Relaxed structures from a DFT study of the Ca adatom on Al-terminated I4/mmm Al4Ca(112)

They can include metastable forms and reference structures, such as a clean host or a free molecule. Learned potentials proposed many of the starting structures, and made any amorphous part.

A slab (Al64Ca17), relaxed in r2SCAN with the first 36 atoms held:
81
Lattice="12.2559 6.3798 0 0 12.7596 0 0 0 24" pbc="T T F"
Al 0 3.298 6.5
Al 6.128 3.298 6.5
Al 0 9.678 6.5
Al 6.128 9.678 6.5
Al 1.532 1.225 7.111
Ca 3.064 4.415 7.111
Al 1.532 7.604 7.111
Al 4.596 7.604 7.111
Al 7.66 7.604 7.111
Al 10.724 7.604 7.111
Ca 3.064 10.794 7.111
Ca 9.192 10.794 7.111
Al 4.596 13.984 7.111
Al 7.66 13.984 7.111
Al 10.724 13.984 7.111
Ca 9.192 17.174 7.111
Al 0 5.531 7.723
Al 6.128 5.531 7.723
Al 0 11.911 7.723
Al 6.128 11.911 7.723
Al 3.064 1.827 9.188
Al 3.064 8.206 9.188
Al 9.192 8.206 9.188
Al 9.192 14.586 9.188
Ca 0 2.943 9.799
Al 1.532 6.133 9.799
Al 4.596 6.133 9.799
Al 7.66 6.133 9.799
Al 10.724 6.133 9.799
Ca 0 9.323 9.799
Ca 6.128 9.323 9.799
Al 1.532 12.513 9.799
Al 4.596 12.513 9.799
Al 7.66 12.513 9.799
Al 10.724 12.513 9.799
Ca 6.128 15.703 9.799
Al 3.064 4.086 10.44
Al 3.064 10.45 10.363
Al 9.188 10.463 10.427
Al 9.196 16.842 10.427
Al 0.007 6.771 11.912
Al 6.12 6.771 11.912
Al 12.25 6.816 11.899
Al 6.133 13.196 11.899
Al 1.568 11.145 12.437
Al 4.559 11.145 12.437
Ca 3.063 1.599 12.533
Ca 9.208 7.927 12.478
Ca 9.175 14.307 12.479
Al 1.653 4.808 12.624
Al 4.473 4.809 12.625
Al 7.746 4.791 12.581
Ca 3.064 7.968 12.557
Al 7.752 11.199 12.573
Al 10.637 11.171 12.581
Al 10.631 17.579 12.574
Al 0.02 2.75 13.03
Al 6.175 9.104 12.988
Al 6.106 15.51 13.031
Al 12.208 15.484 12.987
Al 3.064 11.891 14.557
Al 3.062 5.497 14.948
Al 9.179 5.462 14.864
Al 9.204 11.842 14.864
Ca 0.006 0.241 15.111
Ca 6.142 6.613 15.125
Al 1.387 9.819 15.059
Al 4.742 9.818 15.058
Ca 6.121 13.001 15.112
Ca 12.241 12.993 15.125
Al 1.455 3.36 15.208
Al 4.67 3.36 15.209
Al 7.502 9.828 15.182
Al 10.918 9.81 15.219
Al 7.464 16.19 15.22
Al 10.882 16.207 15.182
Al 9.191 7.919 15.75
Al 9.191 14.299 15.751
Al 3.064 7.975 15.943
Al 3.062 14.093 16.008
Ca 3.067 10.949 17.382

A slab (Al64Ca17), relaxed in r2SCAN with the first 36 atoms held:
81
Lattice="12.2559 6.3798 0 0 12.7596 0 0 0 24" pbc="T T F"
Al 0 3.298 6.5
Al 6.128 3.298 6.5
Al 0 9.678 6.5
Al 6.128 9.678 6.5
Al 1.532 1.225 7.111
Ca 3.064 4.415 7.111
Al 1.532 7.604 7.111
Al 4.596 7.604 7.111
Al 7.66 7.604 7.111
Al 10.724 7.604 7.111
Ca 3.064 10.794 7.111
Ca 9.192 10.794 7.111
Al 4.596 13.984 7.111
Al 7.66 13.984 7.111
Al 10.724 13.984 7.111
Ca 9.192 17.174 7.111
Al 0 5.531 7.723
Al 6.128 5.531 7.723
Al 0 11.911 7.723
Al 6.128 11.911 7.723
Al 3.064 1.827 9.188
Al 3.064 8.206 9.188
Al 9.192 8.206 9.188
Al 9.192 14.586 9.188
Ca 0 2.943 9.799
Al 1.532 6.133 9.799
Al 4.596 6.133 9.799
Al 7.66 6.133 9.799
Al 10.724 6.133 9.799
Ca 0 9.323 9.799
Ca 6.128 9.323 9.799
Al 1.532 12.513 9.799
Al 4.596 12.513 9.799
Al 7.66 12.513 9.799
Al 10.724 12.513 9.799
Ca 6.128 15.703 9.799
Al 3.06 4.078 10.418
Al 3.054 10.462 10.419
Al 9.202 10.462 10.419
Al 9.196 16.838 10.418
Al 0.008 0.416 11.917
Al 6.128 6.821 11.889
Al 6.128 13.156 11.883
Al 12.247 13.176 11.917
Al 4.506 4.84 12.532
Al 7.75 4.839 12.533
Ca 3.048 7.961 12.491
Ca 9.208 7.961 12.491
Al 1.62 4.798 12.563
Al 1.612 11.173 12.596
Al 4.474 11.175 12.564
Al 7.781 11.175 12.564
Al 10.644 11.173 12.596
Ca 3.065 14.315 12.556
Ca 9.191 14.314 12.556
Al 10.636 17.558 12.563
Al 6.128 15.509 12.934
Al 0.025 2.732 13.047
Al 6.128 9.138 12.999
Al 12.23 15.491 13.048
Al 3.031 5.528 14.814
Al 9.225 5.527 14.815
Al 3.073 11.835 14.887
Al 9.183 11.835 14.887
Al 4.697 3.495 15.006
Ca 6.128 12.823 14.953
Al 7.558 16.255 15.007
Ca 6.128 6.646 15.083
Ca 0.019 0.248 15.153
Al 1.502 3.375 15.2
Al 1.321 9.827 15.235
Al 4.752 9.788 15.184
Al 7.504 9.788 15.184
Al 10.935 9.827 15.235
Ca 12.237 13.007 15.154
Al 10.754 16.135 15.2
Al 3.038 7.929 15.792
Al 9.218 7.929 15.792
Al 3.252 14.249 15.987
Al 9.004 14.249 15.986
Ca 6.126 15.284 17.542
